Relaxed structures: Cmc21 Bi2SiO5(100) on Cmc21 Bi2GeO5(100)

1 cell of Bi2SiO5(100) on 1 of Bi2GeO5(100), with [010] along [001]; the film is strained by +3.3% and −2.0% in the plane and +0.4% along its normal. The learned potential PET-MAD placed the film on the substrate, for up to three pairs of terminations. DFT then relaxed up to 6 Å on each side of the interface, with the rest of the substrate held and the rest of the film rigid, and the same atoms of each slab alone.

The interface (24 Bi, 6 Ge, 60 O and 6 Si atoms), relaxed in r2SCAN+rVV10:
96
Lattice="5.356 0 0 0 5.4836 0 0 0 60.48" pbc="T T F"
O 4.488 0.635 7.183
O 1.809 4.865 7.181
Bi 2.648 1.027 8.075
Bi 5.326 4.469 8.07
O 0.733 0.476 9.562
O 3.412 5.013 9.56
O 3.947 2.351 10.394
O 1.27 3.139 10.392
Ge 0.226 1.696 10.681
Ge 2.904 3.795 10.679
O 0.362 1.156 12.328
O 3.04 4.335 12.326
Bi 2.695 1.226 13.326
Bi 0.017 4.258 13.326
O 4.139 0.052 14.596
O 1.461 2.69 14.625
O 4.139 2.794 14.625
O 1.461 5.431 14.596
Bi 0.017 1.516 15.895
Bi 2.695 3.968 15.895
O 3.13 1.806 17.009
O 0.452 3.678 17.009
O 1.132 0.492 18.529
Ge 2.844 1.027 18.529
Ge 0.166 4.457 18.529
O 3.81 4.992 18.529
O 3.13 1.806 20.049
O 0.452 3.678 20.049
Bi 0.017 1.516 21.162
Bi 2.695 3.968 21.162
O 1.461 2.69 22.432
O 4.139 2.794 22.432
O 4.139 0.052 22.461
O 1.461 5.431 22.461
Bi 2.695 1.226 23.731
Bi 0.017 4.258 23.731
O 0.315 1.165 24.625
O 3.059 4.367 24.825
Ge 0.217 1.586 26.309
Ge 2.892 3.709 26.42
O 3.934 2.233 26.616
O 1.274 2.996 26.655
O 0.754 0.246 27.259
O 3.302 4.72 27.77
Bi 2.598 1.178 28.93
Bi 5.299 4.484 28.987
O 4.708 1.004 29.433
O 1.738 5.111 30.12
O 2.907 2.064 30.979
O 4.325 4.59 31.166
Bi 4.637 1.156 31.794
Bi 2.524 3.943 32.029
O 2.958 0.441 33.256
O 4.193 3.121 33.424
O 1.067 2.072 34.301
O 0.82 4.815 34.291
Si 1.894 0.633 34.467
Si 5.346 3.361 34.51
O 2.539 0.552 35.94
O 4.816 3.319 36.034
Bi 4.845 0.971 37.003
Bi 2.492 3.706 37
O 0.919 2.199 38.313
O 3.598 2.2 38.269
O 1.05 4.943 38.312
O 3.727 4.943 38.268
Bi 2.167 0.967 39.577
Bi 5.169 3.706 39.58
O 0.044 0.507 40.691
O 1.924 3.241 40.695
Si 4.608 0.612 42.087
O 3.794 2.068 42.089
Si 2.719 3.359 42.088
O 3.537 4.808 42.089
O 0.051 0.504 43.478
O 1.923 3.238 43.48
Bi 2.167 0.971 44.596
Bi 5.17 3.706 44.593
O 0.92 2.2 45.862
O 3.597 2.199 45.906
O 1.049 4.943 45.862
O 3.728 4.943 45.906
Bi 4.845 0.967 47.171
Bi 2.491 3.706 47.173
O 2.539 0.532 48.207
O 4.787 3.275 48.205
Si 1.927 0.601 49.697
Si 0.041 3.343 49.697
O 1.103 2.046 49.873
O 0.865 4.787 49.877
O 3.026 0.416 50.861
O 4.297 3.156 50.859
Bi 4.626 0.991 52.271
Bi 2.699 3.734 52.273
O 3.17 1.991 53.279
O 4.152 4.737 53.284

The strained slab of Cmc21 Bi2SiO5(100) alone (12 Bi, 30 O and 6 Si atoms), relaxed in r2SCAN+rVV10:
48
Lattice="5.356 0 0 0 5.4836 0 0 0 35.84" pbc="T T F"
O 3.166 2.006 6.742
O 4.165 4.748 6.743
Bi 4.636 1.016 7.733
Bi 2.693 3.758 7.732
O 3.038 0.439 9.156
O 4.289 3.18 9.159
O 1.093 2.059 10.135
O 0.879 4.801 10.134
Si 1.935 0.624 10.315
Si 0.039 3.366 10.315
O 2.538 0.562 11.809
O 4.792 3.303 11.811
Bi 4.849 0.986 12.835
Bi 2.495 3.721 12.832
O 0.923 2.215 14.145
O 3.602 2.216 14.101
O 1.053 4.958 14.145
O 3.731 4.958 14.101
Bi 2.17 0.982 15.41
Bi 5.173 3.722 15.412
O 0.048 0.522 16.523
O 1.928 3.257 16.527
Si 4.612 0.628 17.919
O 3.797 2.083 17.921
Si 2.723 3.374 17.92
O 3.54 4.824 17.922
O 0.054 0.519 19.311
O 1.926 3.254 19.312
Bi 2.171 0.986 20.429
Bi 5.173 3.721 20.426
O 0.924 2.216 21.695
O 3.601 2.215 21.739
O 1.053 4.958 21.695
O 3.731 4.958 21.738
Bi 4.848 0.982 23.003
Bi 2.495 3.722 23.006
O 2.543 0.547 24.039
O 4.791 3.291 24.038
Si 1.931 0.617 25.529
Si 0.045 3.359 25.529
O 1.107 2.062 25.705
O 0.869 4.803 25.71
O 3.03 0.431 26.693
O 4.301 3.171 26.692
Bi 4.63 1.006 28.104
Bi 2.703 3.749 28.105
O 3.174 2.006 29.112
O 4.155 4.753 29.116
